Relaxed structures from a DFT study of these cases:
- interstitial B in Nb (Im-3m)
- B on Nb's site in Nb (Im-3m)

They can include metastable forms and reference structures, such as a clean host or a free molecule. Learned potentials proposed many of the starting structures, and made any amorphous part.

A periodic cell (1 B and 216 Nb atoms), relaxed in r2SCAN:
217
Lattice="-9.9131 9.9131 9.9131 9.9131 -9.9131 9.9131 9.9131 9.9131 -9.9131" pbc="T T T"
Nb 9.86 9.86 -6.508
Nb 4.963 4.963 -4.96
Nb 8.254 8.254 -4.953
Nb 11.565 8.237 -4.922
Nb 8.237 11.565 -4.922
Nb 6.618 3.302 -3.296
Nb 16.513 3.302 -3.296
Nb 3.302 6.618 -3.296
Nb 6.613 6.613 -3.302
Nb 9.921 6.593 -3.306
Nb 13.209 6.593 -3.306
Nb 6.593 9.921 -3.306
Nb 9.9 9.9 -3.254
Nb 6.593 13.209 -3.306
Nb 3.302 16.513 -3.296
Nb 11.565 4.94 -1.654
Nb 4.974 4.974 -1.66
Nb 8.261 8.261 -1.655
Nb 4.94 11.565 -1.654
Nb 8.246 1.652 -1.641
Nb 14.884 1.652 -1.641
Nb 8.262 4.954 -1.649
Nb 14.869 4.954 -1.649
Nb 1.652 8.246 -1.641
Nb 11.565 8.236 -1.636
Nb 4.954 8.262 -1.649
Nb 8.236 11.565 -1.636
Nb 1.652 14.884 -1.641
Nb 4.954 14.869 -1.649
Nb 0.038 0.038 0
Nb 3.266 0.038 0
Nb 9.908 0.008 0
Nb 13.222 0.008 0
B 1.652 1.652 0
Nb 0.038 3.266 0
Nb 3.266 3.266 0
Nb 6.583 3.313 0
Nb 9.908 3.296 0
Nb 13.222 3.296 0
Nb 3.313 6.583 0
Nb 6.617 6.617 0
Nb 9.915 6.593 0
Nb 13.216 6.593 0
Nb 0.008 9.908 0
Nb 3.296 9.908 0
Nb 6.593 9.915 0
Nb 9.906 9.906 0
Nb 0.008 13.222 0
Nb 3.296 13.222 0
Nb 6.593 13.216 0
Nb 8.262 -1.649 1.649
Nb 14.869 -1.649 1.649
Nb 8.246 1.652 1.641
Nb 14.884 1.652 1.641
Nb 8.262 4.954 1.649
Nb 14.869 4.954 1.649
Nb 1.652 8.246 1.641
Nb 11.565 8.236 1.636
Nb -1.649 8.262 1.649
Nb 4.954 8.262 1.649
Nb 8.236 11.565 1.636
Nb -1.649 14.869 1.649
Nb 1.652 14.884 1.641
Nb 4.954 14.869 1.649
Nb 1.652 -1.637 1.667
Nb 11.565 -1.635 1.654
Nb -1.637 1.652 1.667
Nb 4.942 1.652 1.667
Nb 11.565 1.652 1.655
Nb 1.652 4.942 1.667
Nb 11.565 4.94 1.654
Nb 4.974 4.974 1.66
Nb 8.261 8.261 1.655
Nb -1.635 11.565 1.654
Nb 1.652 11.565 1.655
Nb 4.94 11.565 1.654
Nb 1.652 1.652 2.128
Nb 9.921 -3.289 3.306
Nb 13.209 -3.289 3.306
Nb 6.618 0.003 3.296
Nb 9.912 0.005 3.303
Nb 13.219 0.005 3.303
Nb 16.513 0.003 3.296
Nb 6.618 3.302 3.296
Nb 9.912 3.3 3.303
Nb 13.219 3.3 3.303
Nb 16.513 3.302 3.296
Nb 0.003 6.618 3.296
Nb 3.302 6.618 3.296
Nb 6.613 6.613 3.302
Nb 9.921 6.593 3.306
Nb 13.209 6.593 3.306
Nb -3.289 9.921 3.306
Nb 0.005 9.912 3.303
Nb 3.3 9.912 3.303
Nb 6.593 9.921 3.306
Nb 9.9 9.9 3.254
Nb -3.289 13.209 3.306
Nb 0.005 13.219 3.303
Nb 3.3 13.219 3.303
Nb 6.593 13.209 3.306
Nb 0.003 16.513 3.296
Nb 3.302 16.513 3.296
Nb 3.357 -0.053 3.405
Nb -0.053 3.357 3.405
Nb 3.357 3.357 3.405
Nb 8.272 1.652 4.949
Nb 14.858 1.652 4.949
Nb 11.565 8.237 4.922
Nb 1.652 8.272 4.949
Nb 8.237 11.565 4.922
Nb 1.652 14.858 4.949
Nb 8.254 -4.95 4.953
Nb 4.963 -1.659 4.96
Nb 8.267 -1.647 4.957
Nb 11.565 -1.641 4.964
Nb 14.864 -1.647 4.957
Nb 4.981 1.652 4.991
Nb 11.565 1.652 4.957
Nb 11.565 4.945 4.964
Nb -1.659 4.963 4.96
Nb 1.652 4.981 4.991
Nb 4.963 4.963 4.96
Nb 8.267 4.951 4.957
Nb 14.864 4.951 4.957
Nb -4.95 8.254 4.953
Nb -1.647 8.267 4.957
Nb 4.951 8.267 4.957
Nb 8.254 8.254 4.953
Nb -1.641 11.565 4.964
Nb 1.652 11.565 4.957
Nb 4.945 11.565 4.964
Nb -1.647 14.864 4.957
Nb 4.951 14.864 4.957
Nb 1.652 1.652 5.098
Nb 9.86 9.86 6.508
Nb 6.604 -3.3 6.611
Nb 9.916 -3.295 6.618
Nb 6.624 0.008 6.607
Nb 9.918 -0.002 6.61
Nb 13.213 -0.002 6.61
Nb 6.624 3.296 6.607
Nb 9.918 3.306 6.61
Nb 13.213 3.306 6.61
Nb -3.3 6.604 6.611
Nb 0.008 6.624 6.607
Nb 3.296 6.624 6.607
Nb 6.604 6.604 6.611
Nb 9.916 6.6 6.618
Nb -3.295 9.916 6.618
Nb -0.002 9.918 6.61
Nb 3.306 9.918 6.61
Nb 6.6 9.916 6.618
Nb -0.002 13.213 6.61
Nb 3.306 13.213 6.61
Nb 3.318 -0.013 6.659
Nb -0.013 3.318 6.659
Nb 3.318 3.318 6.659
Nb 11.565 -4.971 8.246
Nb -4.971 11.565 8.246
Nb 8.243 -4.939 8.253
Nb 4.957 -1.652 8.258
Nb 8.264 -1.651 8.264
Nb 1.652 1.652 8.288
Nb 4.981 1.652 8.277
Nb 8.278 1.652 8.26
Nb 11.565 1.652 8.258
Nb -1.652 4.957 8.258
Nb 1.652 4.981 8.277
Nb 4.957 4.957 8.258
Nb 8.264 4.955 8.264
Nb -4.939 8.243 8.253
Nb 8.243 8.243 8.253
Nb -1.651 8.264 8.264
Nb 1.652 8.278 8.26
Nb 4.955 8.264 8.264
Nb 1.652 11.565 8.258
Nb 6.635 -6.6 9.913
Nb 6.6 -3.296 9.913
Nb 9.905 -3.33 9.913
Nb 3.312 -0.008 9.913
Nb 6.625 0.002 9.913
Nb -0.008 3.312 9.913
Nb 3.312 3.312 9.913
Nb 6.625 3.303 9.913
Nb -6.6 6.635 9.913
Nb -3.296 6.6 9.913
Nb 0.002 6.625 9.913
Nb 3.303 6.625 9.913
Nb 6.6 6.6 9.913
Nb 9.905 6.635 9.913
Nb -3.33 9.905 9.913
Nb 6.635 9.905 9.913
Nb 1.652 1.652 11.539
Nb 4.981 1.652 11.549
Nb 1.652 4.981 11.549
Nb 8.243 -4.939 11.573
Nb 4.957 -1.652 11.568
Nb -1.652 4.957 11.568
Nb 4.957 4.957 11.568
Nb -4.939 8.243 11.573
Nb 8.243 8.243 11.573
Nb 6.604 -3.3 13.215
Nb 3.318 -0.013 13.167
Nb -0.013 3.318 13.167
Nb 3.318 3.318 13.167
Nb -3.3 6.604 13.215
Nb 6.604 6.604 13.215
Nb 1.652 1.652 14.729
Nb 4.981 1.652 14.835
Nb 1.652 4.981 14.835
Nb 3.357 -0.053 16.421
Nb -0.053 3.357 16.421
Nb 3.357 3.357 16.421
Nb 1.652 1.652 17.698
Nb 1.652 -1.637 18.159
Nb -1.637 1.652 18.159

A periodic cell (1 B and 215 Nb atoms), relaxed in r2SCAN:
216
Lattice="-9.9131 9.9131 9.9131 9.9131 -9.9131 9.9131 9.9131 9.9131 -9.9131" pbc="T T T"
Nb 4.961 4.961 -4.954
Nb 8.264 4.966 -4.966
Nb 11.571 4.966 -4.963
Nb 4.966 8.264 -4.966
Nb 8.271 8.271 -5.018
Nb 4.966 11.571 -4.963
Nb 3.304 3.304 -3.301
Nb 6.603 3.307 -3.302
Nb 9.914 3.307 -3.305
Nb 13.225 3.306 -3.299
Nb 3.307 6.603 -3.302
Nb 6.613 6.613 -3.319
Nb 9.915 6.618 -3.331
Nb 3.307 9.914 -3.305
Nb 6.618 9.915 -3.331
Nb 3.306 13.225 -3.299
Nb 14.896 1.649 -1.651
Nb 8.245 1.653 -1.653
Nb 11.559 1.655 -1.653
Nb 4.956 4.956 -1.652
Nb 8.26 4.958 -1.66
Nb 11.57 4.957 -1.656
Nb 1.653 8.245 -1.653
Nb 4.958 8.26 -1.66
Nb 8.262 8.262 -1.674
Nb 1.655 11.559 -1.653
Nb 4.957 11.57 -1.656
Nb 1.649 14.896 -1.651
Nb 4.911 1.648 -1.642
Nb 1.648 4.911 -1.642
Nb 3.223 0.015 0.015
Nb 6.587 -0.001 -0.001
Nb 9.904 0 0
Nb 16.492 0.002 0.002
Nb 0.015 3.223 0.015
Nb 3.302 3.302 0.007
Nb 6.599 3.303 0.001
Nb 9.909 3.305 -0.001
Nb 13.225 3.3 0.003
Nb 16.54 3.276 0.003
Nb -0.001 6.587 -0.001
Nb 3.303 6.599 0.001
Nb 6.613 6.613 -0.004
Nb 9.916 6.609 -0.01
Nb 0 9.904 0
Nb 3.305 9.909 -0.001
Nb 6.609 9.916 -0.01
Nb 3.3 13.225 0.003
Nb 0.002 16.492 0.002
Nb 3.276 16.54 0.003
B 0.199 0.199 0.199
Nb 14.896 -1.651 1.649
Nb 4.911 -1.642 1.648
Nb 1.648 1.648 1.648
Nb 18.22 1.594 1.594
Nb -1.642 4.911 1.648
Nb 8.261 8.261 1.643
Nb -1.651 14.896 1.649
Nb 1.594 18.22 1.594
Nb 8.245 -1.653 1.653
Nb 11.559 -1.653 1.655
Nb 4.935 1.653 1.653
Nb 8.252 1.653 1.653
Nb 11.561 1.655 1.655
Nb 14.887 1.654 1.654
Nb 1.653 4.935 1.653
Nb 4.961 4.961 1.658
Nb 8.265 4.959 1.653
Nb 11.57 4.959 1.655
Nb -1.653 8.245 1.653
Nb 1.653 8.252 1.653
Nb 4.959 8.265 1.653
Nb -1.653 11.559 1.655
Nb 1.655 11.561 1.655
Nb 4.959 11.57 1.655
Nb 1.654 14.887 1.654
Nb 0.015 0.015 3.223
Nb 3.304 -3.301 3.304
Nb 6.603 -3.302 3.307
Nb 9.914 -3.305 3.307
Nb 13.225 -3.299 3.306
Nb 3.302 0.007 3.302
Nb 6.599 0.001 3.303
Nb 9.909 -0.001 3.305
Nb 13.225 0.003 3.3
Nb 16.54 0.003 3.276
Nb -3.301 3.304 3.304
Nb 0.007 3.302 3.302
Nb 3.32 3.32 3.32
Nb 6.615 3.307 3.307
Nb 9.918 3.305 3.305
Nb 13.223 3.307 3.307
Nb -3.302 6.603 3.307
Nb 0.001 6.599 3.303
Nb 3.307 6.615 3.307
Nb 6.615 6.615 3.308
Nb 9.916 6.616 3.311
Nb -3.305 9.914 3.307
Nb -0.001 9.909 3.305
Nb 3.305 9.918 3.305
Nb 6.616 9.916 3.311
Nb 9.912 9.912 3.291
Nb -3.299 13.225 3.306
Nb 0.003 13.225 3.3
Nb 3.307 13.223 3.307
Nb 0.003 16.54 3.276
Nb 1.648 -1.642 4.911
Nb -1.642 1.648 4.911
Nb 1.653 1.653 4.935
Nb 4.961 -4.954 4.961
Nb 8.264 -4.966 4.966
Nb 11.571 -4.963 4.966
Nb 4.956 -1.652 4.956
Nb 8.26 -1.66 4.958
Nb 11.57 -1.656 4.957
Nb 4.961 1.658 4.961
Nb 8.265 1.653 4.959
Nb 11.57 1.655 4.959
Nb -4.954 4.961 4.961
Nb -1.652 4.956 4.956
Nb 1.658 4.961 4.961
Nb 4.961 4.961 4.961
Nb 8.264 4.962 4.962
Nb 11.57 4.965 4.965
Nb -4.966 8.264 4.966
Nb -1.66 8.26 4.958
Nb 1.653 8.265 4.959
Nb 4.962 8.264 4.962
Nb 8.26 8.26 4.983
Nb -4.963 11.571 4.966
Nb -1.656 11.57 4.957
Nb 1.655 11.57 4.959
Nb 4.965 11.57 4.965
Nb 3.307 -3.302 6.603
Nb 6.613 -3.319 6.613
Nb 9.915 -3.331 6.618
Nb -0.001 -0.001 6.587
Nb 3.303 0.001 6.599
Nb 6.613 -0.004 6.613
Nb 9.916 -0.01 6.609
Nb -3.302 3.307 6.603
Nb 0.001 3.303 6.599
Nb 3.307 3.307 6.615
Nb 6.615 3.308 6.615
Nb 9.916 3.311 6.616
Nb -3.319 6.613 6.613
Nb -0.004 6.613 6.613
Nb 3.308 6.615 6.615
Nb 6.614 6.614 6.614
Nb 9.91 6.626 6.626
Nb 13.205 6.617 6.617
Nb -3.331 9.915 6.618
Nb -0.01 9.916 6.609
Nb 3.311 9.916 6.616
Nb 6.626 9.91 6.626
Nb 6.617 13.205 6.617
Nb 1.653 -1.653 8.245
Nb -1.653 1.653 8.245
Nb 4.966 -4.966 8.264
Nb 8.271 -5.018 8.271
Nb 4.958 -1.66 8.26
Nb 8.262 -1.674 8.262
Nb 8.261 1.643 8.261
Nb 1.653 1.653 8.252
Nb 4.959 1.653 8.265
Nb -4.966 4.966 8.264
Nb -1.66 4.958 8.26
Nb 1.653 4.959 8.265
Nb 4.962 4.962 8.264
Nb 8.26 4.983 8.26
Nb -5.018 8.271 8.271
Nb -1.674 8.262 8.262
Nb 1.643 8.261 8.261
Nb 4.983 8.26 8.26
Nb 8.339 8.339 8.339
Nb 11.463 8.332 8.332
Nb 8.332 11.463 8.332
Nb 3.307 -3.305 9.914
Nb 6.618 -3.331 9.915
Nb 0 0 9.904
Nb 3.305 -0.001 9.909
Nb 6.609 -0.01 9.916
Nb -3.305 3.307 9.914
Nb -0.001 3.305 9.909
Nb 3.305 3.305 9.918
Nb 6.616 3.311 9.916
Nb 9.912 3.291 9.912
Nb -3.331 6.618 9.915
Nb -0.01 6.609 9.916
Nb 3.311 6.616 9.916
Nb 6.626 6.626 9.91
Nb 3.291 9.912 9.912
Nb 8.332 8.332 11.463
Nb 4.966 -4.963 11.571
Nb 1.655 -1.653 11.559
Nb 4.957 -1.656 11.57
Nb -1.653 1.655 11.559
Nb 1.655 1.655 11.561
Nb 4.959 1.655 11.57
Nb -4.963 4.966 11.571
Nb -1.656 4.957 11.57
Nb 1.655 4.959 11.57
Nb 4.965 4.965 11.57
Nb 3.306 -3.299 13.225
Nb 3.3 0.003 13.225
Nb -3.299 3.306 13.225
Nb 0.003 3.3 13.225
Nb 3.307 3.307 13.223
Nb 6.617 6.617 13.205
Nb 1.649 -1.651 14.896
Nb -1.651 1.649 14.896
Nb 1.654 1.654 14.887
Nb 0.002 0.002 16.492
Nb 3.276 0.003 16.54
Nb 0.003 3.276 16.54
Nb 1.594 1.594 18.22
